Relaxed structures from a DFT study of the aqueous cleavage of the Ge-H bond of GeH(GeH3)2-H (a cluster model of germanium) by HF; 2 further explicit waters

They can include metastable forms and fragments. Learned potentials proposed many of the starting structures.

The reactants' complex (1 F, 3 Ge, 13 H and 2 O atoms, singlet), relaxed in B3LYP-D4 in a continuum of water:
19
pbc="F F F"
Ge 1.807 0.797 0.235
Ge 0.53 -0.003 -1.681
Ge -1.311 1.491 -2.239
H -0.023 -1.421 -1.411
F 1.444 -1.964 3.32
O -1.817 -0.08 1.442
O -0.162 -2.221 1.489
H 0.885 1.222 1.395
H 2.773 -0.287 0.758
H 2.644 2.027 -0.179
H 1.479 -0.116 -2.897
H -2.393 1.456 -1.137
H -1.978 1.09 -3.572
H -0.811 2.945 -2.366
H 0.798 -2.055 2.562
H -2.128 0.122 0.544
H -1.248 0.674 1.668
H 0.289 -2.237 0.629
H -0.777 -1.44 1.441

The products' complex (1 F, 3 Ge, 13 H and 2 O atoms, singlet), relaxed in B3LYP-D4 in a continuum of water:
19
pbc="F F F"
Ge 2.02 0.576 0.996
Ge -0.416 0.792 1.05
Ge -1.767 -1.081 0.243
H -0.04 -1.08 3.459
F -0.765 2.133 -0.174
O 1.189 -0.905 -2.335
O -0.484 1.275 -2.759
H 2.568 1.427 -0.164
H 2.398 -0.899 0.781
H 2.622 1.069 2.326
H -0.963 1.451 2.335
H -2.671 -1.606 1.373
H -2.636 -0.594 -0.932
H -0.84 -2.211 -0.238
H -1.359 0.987 -3.061
H 0.311 -1.514 2.94
H 0.897 -1.309 -1.504
H 0.572 -0.15 -2.473
H -0.638 1.641 -1.864
